Relaxed structures from a DFT study of F on Te's site at the intrinsic stacking fault on (111) in ZnTe (F-43m)

They can include metastable forms and reference structures, such as a clean host or a free molecule. Learned potentials proposed many of the starting structures, and made any amorphous part.

A guest at one site (FTe95Zn96, charge +1), relaxed in r2SCAN:
192
Lattice="12.9704 -7.4884 0 0 14.9769 0 0 0 28.2747" pbc="T T T"
Zn 10.804 -3.72 0.007
Zn 6.491 3.769 0.007
Zn 2.162 11.187 0.038
Zn 4.81 -0.287 0.183
Zn 12.485 7.202 0.183
Te 2.162 3.641 2.432
Te 10.802 -3.762 2.636
Te 8.644 -0.023 2.633
Te 6.493 3.726 2.636
Te 10.811 3.712 2.636
Te 0.002 7.444 2.621
Te 4.323 7.444 2.621
Te 8.651 7.466 2.633
Te 6.485 11.2 2.636
Te 4.319 -0.026 2.687
Te 2.162 11.173 2.655
Te 0.006 14.951 2.687
Zn 2.163 6.137 3.434
Zn 10.807 -1.268 3.527
Zn 12.959 2.442 3.533
Zn 0.016 2.519 3.497
Zn 4.309 2.519 3.497
Zn 8.648 2.468 3.532
Zn 6.489 6.221 3.527
Zn 4.337 9.93 3.533
Zn 8.648 9.957 3.532
Zn 2.163 13.644 3.538
Zn 6.51 -1.293 3.554
Zn 10.785 6.196 3.553
Te 0.008 2.481 6.137
Te 4.317 2.481 6.137
Te 2.163 6.189 6.096
Te 6.488 -1.272 6.18
Te 10.81 -1.267 6.164
Te 8.646 2.477 6.167
Te 6.486 6.222 6.164
Te 10.808 6.216 6.179
Te -0.001 9.954 6.166
Te 4.326 9.954 6.166
Te 8.649 9.965 6.167
Te 2.163 13.707 6.168
Zn 2.163 1.236 7.043
Zn 6.479 1.235 7.042
Zn 0.007 4.975 7.04
Zn 4.318 4.975 7.04
Zn 2.163 8.683 7.022
Zn 10.817 8.723 7.042
Zn 8.656 -2.517 7.06
Zn 10.806 1.226 7.059
Zn 8.64 4.971 7.06
Zn 6.49 8.715 7.059
Zn 0.002 12.45 7.055
Zn 4.324 12.45 7.055
Te 8.649 -2.506 9.698
Te 2.162 1.239 9.683
Te 6.48 1.241 9.685
Te 10.808 1.238 9.697
Te 0.004 4.983 9.681
Te 4.321 4.983 9.681
Te 8.646 4.983 9.697
Te 2.162 8.714 9.67
Te 6.487 8.726 9.697
Te 10.815 8.729 9.684
Te 0.002 12.467 9.693
Te 4.323 12.468 9.693
Zn 10.815 -3.752 10.579
Zn 4.322 -0.009 10.578
Zn 8.642 -0.006 10.581
Zn 2.162 3.736 10.577
Zn 6.481 3.737 10.579
Zn 10.809 3.735 10.584
Zn 0.003 7.478 10.58
Zn 4.321 7.478 10.58
Zn 8.653 7.483 10.581
Zn 2.162 11.211 10.573
Zn 6.486 11.224 10.584
Zn 0.003 14.967 10.578
Te 6.484 -3.74 13.237
Te 10.811 -3.741 13.233
Te 0.002 0.002 13.232
Te 4.321 0.002 13.233
Te 8.643 0.004 13.235
Te 2.161 3.746 13.232
Te 6.482 3.748 13.233
Te 10.81 3.749 13.237
Te 0.004 7.493 13.235
Te 4.319 7.493 13.235
Te 8.65 7.493 13.235
Te 2.162 11.233 13.229
Zn 10.813 -6.236 14.126
Zn 4.319 -2.493 14.127
Zn 8.648 -2.493 14.123
Zn 2.161 1.252 14.125
Zn 6.48 1.253 14.126
Zn 10.808 1.251 14.12
Zn 0.002 4.997 14.124
Zn 4.321 4.997 14.124
Zn 8.645 4.996 14.123
Zn 2.161 8.746 14.136
Zn 6.485 8.739 14.12
Zn 0.004 12.484 14.127
Te 10.816 -6.225 16.783
Te 4.322 -2.478 16.786
Te 8.65 -2.483 16.78
Te 2.161 1.265 16.784
Te 6.477 1.263 16.783
Te 10.808 1.263 16.777
Te 0.002 5.012 16.782
Te 4.32 5.012 16.782
Te 8.643 5.006 16.78
Te 2.161 8.772 16.796
Te 6.485 8.752 16.776
Te 0.001 12.499 16.786
Zn 6.486 -3.729 17.657
Zn 10.814 -3.728 17.664
Zn 0.006 0.016 17.673
Zn 4.317 0.016 17.673
Zn 8.644 0.017 17.652
Zn 2.161 3.762 17.664
Zn 6.479 3.761 17.664
Zn 10.807 3.76 17.657
Zn 0.002 7.511 17.661
Zn 4.321 7.511 17.66
Zn 8.649 7.506 17.652
Zn 2.161 11.271 17.698
Te 6.485 -3.721 20.308
Te 10.817 -3.719 20.318
Te 0.004 0.027 20.331
Te 4.318 0.027 20.331
Te 8.642 0.028 20.301
Te 2.161 3.773 20.317
Te 6.476 3.77 20.317
Te 10.807 3.767 20.308
Te 0.002 7.524 20.311
Te 4.32 7.524 20.311
Te 8.65 7.516 20.301
Te 2.161 11.308 20.362
Zn 8.649 -4.965 21.178
Zn 6.487 -1.225 21.176
Zn 10.806 -1.215 21.169
Zn 0.009 2.521 21.197
Zn 4.314 2.521 21.197
Zn 8.643 2.523 21.178
Zn 2.161 6.273 21.185
Zn 6.487 6.274 21.168
Zn 10.806 6.263 21.176
Zn 0.005 10.02 21.187
Zn 4.318 10.02 21.187
Zn 2.161 -1.168 21.292
Te 8.648 -4.962 23.835
Te 6.489 -1.233 23.834
Te 10.791 -1.195 23.82
Te 8.645 2.527 23.835
Te 2.162 6.268 23.838
Te 6.503 6.294 23.82
Te 10.804 6.256 23.833
Te 0.008 10.031 23.844
Te 4.315 10.031 23.844
Te 12.955 -4.942 23.863
Te 4.339 2.547 23.863
Te 2.162 -1.072 23.987
Zn 10.803 -6.231 24.68
Zn 8.657 -2.471 24.716
Zn 4.308 -2.442 24.69
Zn 12.938 -2.436 24.69
Zn 6.491 1.258 24.68
Zn 10.811 1.292 24.712
Zn 8.637 5.018 24.716
Zn 4.356 5.052 24.69
Zn 2.162 8.762 24.711
Zn 6.482 8.781 24.712
Zn 0.015 12.535 24.69
Zn 2.162 1.496 24.904
F 2.162 1.996 26.846
Te 10.772 -6.215 27.349
Te 12.953 -2.515 27.332
Te 6.522 1.274 27.349
Te 4.341 4.973 27.332
Te 8.638 -2.506 27.369
Te 10.823 1.222 27.364
Te 8.656 4.982 27.369
Te 2.162 8.723 27.365
Te 6.472 8.71 27.364
Te 0.007 12.422 27.36
Te 4.318 12.422 27.36
Zn 2.162 3.644 27.98
Zn 8.675 -0.016 28.265
Zn 10.79 3.696 28.27
Zn 0.015 7.46 28.259
Zn 4.309 7.46 28.259
Zn 8.62 7.472 28.265
Zn 6.505 11.184 28.271

A guest at one site (FTe95Zn96, charge +1), relaxed in r2SCAN:
192
Lattice="12.9704 -7.4884 0 0 14.9769 0 0 0 28.2747" pbc="T T T"
Zn 0.075 0.282 0.039
Zn 1.955 3.539 0.039
Zn 6.452 3.785 0.004
Zn 2.111 11.242 0.004
Zn 4.816 -0.284 0.184
Te 10.811 -3.745 2.636
Te 8.656 0.004 2.631
Te 6.499 3.748 2.636
Te 10.827 3.756 2.625
Te 0.002 7.481 2.633
Te 4.323 7.468 2.625
Te 8.655 7.491 2.633
Te 2.166 11.219 2.636
Te 6.487 11.224 2.631
Te 0.025 0.03 2.654
Te 4.321 0.002 2.684
Te 2.149 3.709 2.653
Zn 8.655 -4.993 3.527
Zn 6.514 -1.264 3.543
Zn 10.814 -1.254 3.527
Zn 4.343 2.53 3.536
Zn 8.668 2.501 3.517
Zn 2.161 6.229 3.511
Zn 6.493 6.245 3.526
Zn 10.819 6.248 3.511
Zn 0 9.976 3.526
Zn 4.33 9.965 3.517
Zn 2.143 13.696 3.536
Zn 12.959 -4.985 3.58
Te 12.965 -4.988 6.202
Te 6.495 -1.253 6.173
Te 2.169 -1.25 6.169
Te 10.812 -1.247 6.166
Te 4.329 2.492 6.169
Te 8.655 2.499 6.157
Te 2.165 6.231 6.155
Te 6.49 6.239 6.164
Te 10.819 6.243 6.154
Te 0.004 9.982 6.164
Te 4.326 9.977 6.157
Te 8.648 9.982 6.166
Zn 6.497 1.249 7.048
Zn 4.328 4.993 7.049
Zn 8.656 4.995 7.043
Zn 2.165 8.728 7.043
Zn 0.002 12.477 7.049
Zn 4.33 12.471 7.047
Zn 8.659 -2.503 7.056
Zn 2.164 1.248 7.055
Zn 10.812 1.248 7.05
Zn 0.003 5.002 7.062
Zn 6.487 8.734 7.05
Zn 10.802 8.73 7.062
Te 4.327 -2.499 9.689
Te 8.651 -2.498 9.696
Te 2.165 1.247 9.695
Te 6.49 1.247 9.689
Te 10.811 1.249 9.691
Te 0.002 4.995 9.7
Te 4.326 4.991 9.69
Te 8.651 4.993 9.686
Te 2.164 8.734 9.686
Te 6.486 8.735 9.691
Te 10.808 8.734 9.7
Te 0.003 12.48 9.69
Zn 6.488 -3.747 10.578
Zn 10.812 -3.745 10.583
Zn 0.002 -0.002 10.579
Zn 4.328 -0.002 10.576
Zn 8.651 0 10.578
Zn 2.165 3.744 10.579
Zn 6.49 3.745 10.574
Zn 10.81 3.745 10.577
Zn 0.002 7.492 10.581
Zn 4.324 7.488 10.577
Zn 8.646 7.486 10.581
Zn 2.164 11.23 10.574
Te 6.485 -3.745 13.232
Te 10.809 -3.744 13.237
Te -0.001 0 13.234
Te 4.324 0 13.231
Te 8.648 0.001 13.232
Te 2.161 3.745 13.234
Te 6.486 3.745 13.23
Te 10.809 3.745 13.232
Te 0 7.49 13.235
Te 4.322 7.488 13.232
Te 8.646 7.488 13.235
Te 2.161 11.232 13.23
Zn 4.323 -2.497 14.116
Zn 8.646 -2.496 14.118
Zn 2.161 1.248 14.118
Zn 6.485 1.249 14.116
Zn 10.809 1.25 14.119
Zn 0 4.994 14.123
Zn 4.324 4.992 14.119
Zn 8.647 4.992 14.12
Zn 2.162 8.737 14.12
Zn 6.484 8.736 14.119
Zn 10.807 8.736 14.123
Zn 0 12.481 14.119
Te 4.321 -2.495 16.775
Te 8.643 -2.493 16.775
Te 12.968 -2.491 16.782
Te 2.158 1.251 16.777
Te 6.484 1.25 16.775
Te 10.808 1.251 16.777
Te 4.321 4.994 16.777
Te 8.647 4.995 16.778
Te 12.968 4.994 16.777
Te 2.16 8.735 16.777
Te 6.483 8.736 16.777
Te 10.804 8.737 16.782
Zn 4.321 0.002 17.646
Zn 6.485 3.747 17.648
Zn 2.16 11.232 17.648
Zn 12.967 -7.487 17.654
Zn 10.804 -3.741 17.652
Zn 8.647 0.003 17.651
Zn 12.968 0.005 17.663
Zn 2.159 3.747 17.654
Zn 10.807 3.745 17.658
Zn 4.322 7.49 17.657
Zn 8.642 7.489 17.663
Zn 6.483 11.232 17.651
Te 10.793 -3.735 20.305
Te 4.321 0.002 20.302
Te 8.647 0.005 20.303
Te 12.966 0.01 20.318
Te 2.157 3.749 20.31
Te 10.806 3.747 20.31
Te 6.492 3.752 20.302
Te 4.32 7.49 20.31
Te 8.636 7.487 20.318
Te 12.963 7.491 20.31
Te 2.159 11.223 20.302
Te 6.481 11.23 20.303
Zn 4.334 2.506 21.148
Zn 2.158 13.715 21.148
Zn 12.951 -4.981 21.157
Zn 6.488 -1.249 21.156
Zn 10.806 -1.24 21.188
Zn 8.647 2.497 21.185
Zn 12.964 2.507 21.2
Zn 2.157 6.249 21.183
Zn 6.473 6.241 21.199
Zn 10.799 6.241 21.183
Zn 4.323 9.984 21.185
Zn 8.639 9.983 21.188
Te 12.918 -4.961 23.835
Te 6.509 -1.261 23.814
Te 10.805 -1.236 23.843
Te 4.365 2.521 23.827
Te 8.648 2.5 23.84
Te 10.792 6.236 23.839
Te 2.158 6.258 23.839
Te 4.321 9.982 23.84
Te 8.635 9.982 23.843
Te 2.161 13.681 23.827
Te 12.968 2.521 23.857
Te 6.462 6.231 23.857
Zn 2.155 1.253 24.136
Zn 4.371 -2.498 24.69
Zn 8.663 -2.505 24.734
Zn 6.511 1.209 24.69
Zn 10.813 1.259 24.735
Zn 0.003 5.037 24.729
Zn 8.629 4.994 24.733
Zn 6.479 8.729 24.735
Zn 10.772 8.712 24.729
Zn 2.151 8.752 24.733
Zn 4.294 5.019 24.769
Zn 12.933 5.006 24.769
Te 6.527 1.282 27.349
Te 4.315 12.429 27.348
Te 10.801 -6.201 27.368
Te 8.613 -2.476 27.378
Te 12.933 -2.508 27.368
Te 10.85 1.302 27.381
Te 4.188 4.845 27.404
Te 8.641 4.991 27.378
Te 2.161 8.744 27.378
Te 6.46 8.675 27.381
Te 0.06 12.673 27.404
F 1.503 1.629 27.899
Zn 10.76 -3.716 28.267
Zn 8.704 0.028 28.265
Zn 10.865 3.832 28.259
Zn 4.276 7.396 28.259
Zn 0.012 7.484 28.269
Zn 8.657 7.481 28.269
Zn 6.49 11.17 28.265
